Relaxed surfaces of Ag2HgGeTe4 (I-42m)

Miller indices refer to the conventional cell with roughly a = 6.3 Å, c = 12.9 Å. A slab's termination, or an adsorbate's site, needn't be the most stable one. Unless it was free, the lattice is the bulk crystal's, which may come from another functional.

A (101) slab (16 Ag, 8 Ge, 8 Hg and 32 Te atoms), relaxed in r2SCAN+rVV10:
64
Lattice="6.3334 0 0 0 14.1221 0 0 0 37.043" pbc="T T F"
Te 5.358 4.575 7.753
Te 1.93 11.932 8.096
Hg 0.019 13.672 8.717
Te 1.501 7.465 8.969
Ag 3.256 3.815 9.073
Ag 0.523 9.936 9.4
Te 4.194 0.942 9.452
Ge 6.291 5.609 9.888
Ge 3.218 12.696 10.273
Te 4.634 10.558 10.826
Te 1.381 3.61 10.898
Ag 2.829 8.44 11.108
Ag 6.255 1.272 11.301
Te 4.775 6.517 11.866
Te 1.551 13.376 12.179
Hg 3.245 4.374 12.928
Hg 6.282 11.137 13.121
Te 4.891 2.113 13.623
Te 1.718 9.024 13.624
Ag 6.275 6.932 14.102
Ag 3.127 0.137 14.27
Te 1.473 4.91 15.141
Te 4.524 11.999 15.134
Ge 0.007 2.812 15.69
Ge 3.141 9.834 15.68
Te 4.696 7.805 16.223
Te 1.444 0.732 16.354
Ag 6.306 12.649 17.123
Ag 3.186 5.732 17.151
Te 4.826 3.574 17.686
Te 1.663 10.571 17.707
Hg 3.15 1.431 18.536
Hg 6.316 8.39 18.507
Te 4.829 13.373 19.336
Te 1.66 6.247 19.357
Ag 0.019 4.089 19.892
Ag 3.139 11.295 19.92
Te 4.61 9.09 20.69
Te 1.529 2.017 20.82
Ge 3.173 7.01 21.353
Ge 6.308 14.109 21.363
Te 4.64 4.911 21.902
Te 1.358 11.945 21.909
Ag 6.294 9.685 22.773
Ag 3.108 2.89 22.941
Te 4.885 0.798 23.419
Te 1.725 7.708 23.42
Hg 3.115 12.807 23.922
Hg 0.078 5.448 24.115
Te 4.718 10.568 24.864
Te 1.608 3.305 25.177
Ag 3.089 8.549 25.742
Ag 5.995 1.382 25.935
Te 4.548 6.212 26.146
Te 1.467 13.386 26.217
Ge 0.051 11.248 26.77
Ge 3.124 4.213 27.155
Te 1.027 8.879 27.591
Ag 3.69 14.008 27.643
Ag 0.09 6.007 27.97
Te 4.668 2.357 28.074
Hg 3.186 10.272 28.326
Te 5.097 12.011 28.947
Te 2.191 5.247 29.29

A (211) slab (8 Ag, 4 Ge, 4 Hg and 16 Te atoms), relaxed in r2SCAN+rVV10 with the first 12 atoms held:
32
Lattice="7.7386 0 0 -0.0364 11.8367 0 0 0 26.3523" pbc="T T F"
Te 3.861 1.746 11.069
Ag 1.278 2.534 11.552
Te 2.459 9.409 11.944
Ge 7.702 10.142 12.243
Te 1.269 5.013 12.727
Ag 6.425 5.914 12.934
Te 0.077 0.728 13.233
Hg 5.147 1.686 13.625
Te 6.416 8.507 13.832
Ag 3.833 9.295 14.316
Te 5.05 4.334 14.707
Ge 2.555 5.067 15.007
Te 3.428 4.18 7.548
Te 2.273 6.792 8.055
Ag 0.946 4.649 8.888
Te 7.263 2.456 9.133
Ag 7.581 7.236 9.444
Ge 5.029 3.598 9.637
Te 6.813 9.929 9.826
Te 5.33 6.017 10.52
Ag 4.413 10.901 10.663
Hg 2.595 6.789 10.976
Te 3.868 11.793 15.451
Ag 1.222 0.782 15.807
Hg 0.514 8.88 15.941
Te 2.855 7.382 16.167
Te 0.975 3.567 16.542
Ag 5.876 3.01 16.91
Te 0.031 10.944 17.679
Hg 2.989 2.324 17.815
Ge 5.068 10.986 17.788
Te 5.204 1.589 19.09

A (213) slab (10 Ag, 5 Ge, 5 Hg and 20 Te atoms), relaxed in r2SCAN+rVV10 with the first 14 atoms held:
40
Lattice="7.7386 0 0 2.5917 13.9227 0 0 0 25.8144" pbc="T T F"
Te 5.244 12.757 10.901
Hg 5.147 3.363 11.312
Te 6.433 0.819 11.566
Ag 1.278 5.524 11.899
Te 2.479 3.092 12.311
Ge 5.147 7.685 12.487
Te 6.433 5.429 12.819
Ag 9.016 9.846 13.074
Te 2.652 7.477 13.251
Hg 5.147 12.007 13.661
Te 6.433 9.462 13.915
Ag 6.425 0.245 14.249
Te 2.479 11.735 14.661
Ge 2.555 2.405 14.836
Ge 7.511 4.174 7.295
Te 7.923 13.545 7.626
Te 0.853 1.824 7.883
Ag 3.518 1.563 7.985
Te 5.069 3.78 8.505
Te 8.795 5.788 9.138
Ag 3.726 5.997 9.059
Hg 7.819 8.295 9.588
Te 4.997 8.209 9.903
Ag 3.904 10.634 10.076
Ge 7.732 12.983 10.075
Te 8.987 10.659 10.421
Ag 1.27 1.295 10.539
Te 3.823 0.113 15.227
Te 7.707 2.486 15.47
Ag 5.956 5.168 15.494
Hg 2.245 6.551 15.961
Te 3.677 4.054 16.48
Ag 6.263 8.566 16.533
Hg 0.331 0.454 17.146
Ge 2.373 10.626 17.064
Te 7.591 6.312 17.305
Ag 5.91 12.335 17.293
Te 3.694 8.482 17.562
Te 7.704 10.44 18.005
Te 3.541 12.337 18.72

A (323) slab (14 Ag, 7 Ge, 7 Hg and 28 Te atoms), relaxed in r2SCAN+rVV10 with the first 22 atoms held:
56
Lattice="11.8368 0 0 -5.0356 13.1938 0 0 0 25.5708" pbc="T T F"
Te 5.033 7.28 10.78
Hg 1.718 11.254 10.847
Te 0.751 8.566 11.022
Te -3.302 10.035 11.32
Ag -2.506 12.661 11.252
Ge 10.142 0.873 11.658
Te 4.366 11.567 11.887
Ag 5.918 2.28 12.063
Te -0.026 12.907 12.401
Hg 1.694 3.687 12.468
Te 0.727 0.999 12.643
Te 8.511 2.468 12.941
Ag 9.307 5.094 12.873
Ge 5.083 6.5 13.279
Te 4.343 4 13.508
Ag 0.859 7.907 13.684
Te -0.05 5.34 14.022
Hg -3.365 9.314 14.089
Te 7.505 6.626 14.264
Ag 4.248 10.72 14.494
Te 3.452 8.095 14.562
Ge 0.024 12.127 14.9
Te -1.383 9.503 7.615
Te 5.24 10.515 7.673
Te 2.407 10.982 7.922
Ge 3.284 2.874 7.979
Hg 6.765 12.688 8.319
Te 2.591 0.327 8.572
Ag -0.249 11.838 8.573
Ag 7.199 0.352 8.776
Te 9.822 1.463 9.121
Te 5.716 2.627 9.287
Ag -0.912 3.909 9.383
Te 1.736 4.228 9.689
Hg 6.71 5.165 9.9
Ge -1.64 8.557 9.934
Ag 2.484 6.735 10.149
Te 9.4 5.993 10.175
Ag 5.998 9.982 10.263
Te -0.718 9.587 15.162
Ag 0.914 0.319 15.365
Te 6.713 10.864 15.691
Hg 8.263 1.75 15.754
Te 2.383 12.183 15.988
Ag 4.163 3.121 16.142
Te 3.494 0.444 16.285
Ge -0.136 4.332 16.439
Te 10.978 1.873 16.789
Hg 3.62 6.602 16.931
Ag 7.56 5.973 16.978
Ag -2.026 8.119 17.07
Te 6.647 3.389 17.267
Ge 7.511 9.163 17.569
Te 2.189 4.4 17.69
Te -1.708 5.647 18.04
Te 5.758 7.521 18.502

A (305) slab (28 Ag, 14 Ge, 14 Hg and 56 Te atoms), relaxed in r2SCAN+rVV10 with the first 42 atoms held:
112
Lattice="12.6668 0 0 -3.1667 24.6814 0 0 0 25.7363" pbc="T T F"
Ag 0 9.293 10.844
Ag 6.333 9.293 10.844
Te 1.478 6.999 11.127
Te 7.811 6.999 11.127
Ge 0 4.841 11.249
Ge 6.333 4.841 11.249
Te 1.478 2.684 11.371
Te 7.811 2.684 11.371
Ag 0 0.389 11.654
Ag 6.333 0.389 11.654
Te -1.478 22.912 11.774
Te 4.856 22.912 11.774
Hg 3.167 20.618 12.058
Hg 9.5 20.618 12.058
Te -1.478 18.325 12.343
Te 4.856 18.325 12.343
Ag 3.167 16.166 12.463
Ag 9.5 16.166 12.463
Te -1.689 13.872 12.746
Te 4.644 13.872 12.746
Ge 3.167 11.714 12.868
Ge 9.5 11.714 12.868
Te 4.644 9.557 12.99
Te 10.978 9.557 12.99
Ag 3.167 7.262 13.273
Ag 9.5 7.262 13.273
Te 4.856 5.103 13.394
Te 11.189 5.103 13.394
Hg 3.167 2.81 13.678
Hg 9.5 2.81 13.678
Te 4.856 0.517 13.962
Te 11.189 0.517 13.962
Ag 0 23.039 14.083
Ag 6.333 23.039 14.083
Te 1.478 20.744 14.366
Te 7.811 20.744 14.366
Ge 0 18.587 14.488
Ge 6.333 18.587 14.488
Te 1.478 16.43 14.61
Te 7.811 16.43 14.61
Ag 0 14.135 14.892
Ag 6.333 14.135 14.892
Te -1.068 22.429 7.439
Te 5.064 22.547 7.355
Te 4.648 17.908 7.538
Te -1.691 17.948 7.556
Te 4.908 13.823 8.054
Te -1.426 13.879 8.056
Te 5.13 9.18 8.303
Te 11.467 9.243 8.298
Ag 3.781 20.366 8.264
Ag 10.012 20.374 8.32
Hg 9.601 23.851 8.423
Ge 3.642 15.926 8.691
Ge 9.965 15.965 8.713
Te 11.567 4.83 8.912
Te 5.062 4.647 9.037
Ag 3.969 11.471 9.024
Ag 10.306 11.532 9.022
Te 4.865 0.074 9.313
Hg 3.724 7.185 9.431
Hg 10.023 7.28 9.432
Te 10.699 0.304 9.617
Ge 6.213 22.656 9.561
Ag 9.813 3.037 9.682
Ag 3.698 2.435 9.842
Ag 6.116 18.289 9.85
Te 1.51 20.44 9.763
Te 7.775 20.523 9.808
Ge 0.215 22.722 9.751
Ag -0.208 18.27 9.864
Te 1.604 16.085 10.181
Te 7.921 16.103 10.187
Hg 0.039 13.546 10.541
Hg 6.357 13.529 10.536
Te 1.795 11.376 10.679
Te 8.133 11.377 10.675
Te 1.795 12.048 15.057
Te 8.13 12.052 15.06
Hg 0.03 9.887 15.2
Hg 6.372 9.883 15.193
Te 1.599 7.323 15.552
Te 7.927 7.338 15.553
Te 1.454 2.906 15.941
Ag -0.199 5.135 15.883
Ag 6.101 5.158 15.877
Ag 3.702 20.992 15.892
Ge 6.539 0.7 15.987
Te 7.827 2.985 15.96
Ag 9.808 20.384 16.055
Te -1.965 23.123 16.13
Ge 12.552 0.774 16.175
Hg 3.727 16.238 16.306
Hg 10.019 16.155 16.304
Te 4.865 23.355 16.419
Ag 3.971 11.934 16.711
Ag 10.303 11.919 16.712
Te 5.06 18.778 16.699
Te -1.094 18.603 16.827
Ge 3.636 7.48 17.035
Ge 9.972 7.483 17.035
Hg 0.096 24.265 17.331
Ag 3.695 3.075 17.427
Te -1.195 14.201 17.44
Te 5.124 14.232 17.43
Ag 10.09 3.039 17.463
Te 4.902 9.578 17.678
Te 11.246 9.576 17.682
Te 4.649 5.502 18.201
Te 10.973 5.495 18.18
Te 5.266 1.005 18.306
Te 11.392 0.874 18.375

A (112) slab (6 Ag, 3 Ge, 3 Hg and 12 Te atoms), relaxed in r2SCAN+rVV10 with the first 8 atoms held:
24
Lattice="7.7386 0 0 0 8.9568 0 0 0 22.7403" pbc="T T F"
Ge 5.147 0 10.852
Ag 1.278 2.239 10.852
Hg 5.147 4.478 10.852
Ag 1.278 6.718 10.852
Te 2.652 0 11.644
Te 6.433 2.09 11.765
Te 6.433 6.867 11.765
Te 2.479 4.478 11.888
Ge 7.736 4.478 6.623
Ag 3.891 2.338 7.778
Ag 3.891 6.619 7.778
Hg 0.203 0 7.881
Te 5.453 4.478 7.995
Te 1.259 2.521 8.062
Te 1.259 6.436 8.062
Te 5.132 0 8.207
Ge 2.558 4.478 14.511
Hg 2.484 0 14.576
Ag 6.391 2.281 14.556
Ag 6.391 6.675 14.556
Te 0.095 4.478 15.392
Te 7.594 0 15.468
Te 3.78 2.399 15.526
Te 3.78 6.558 15.526
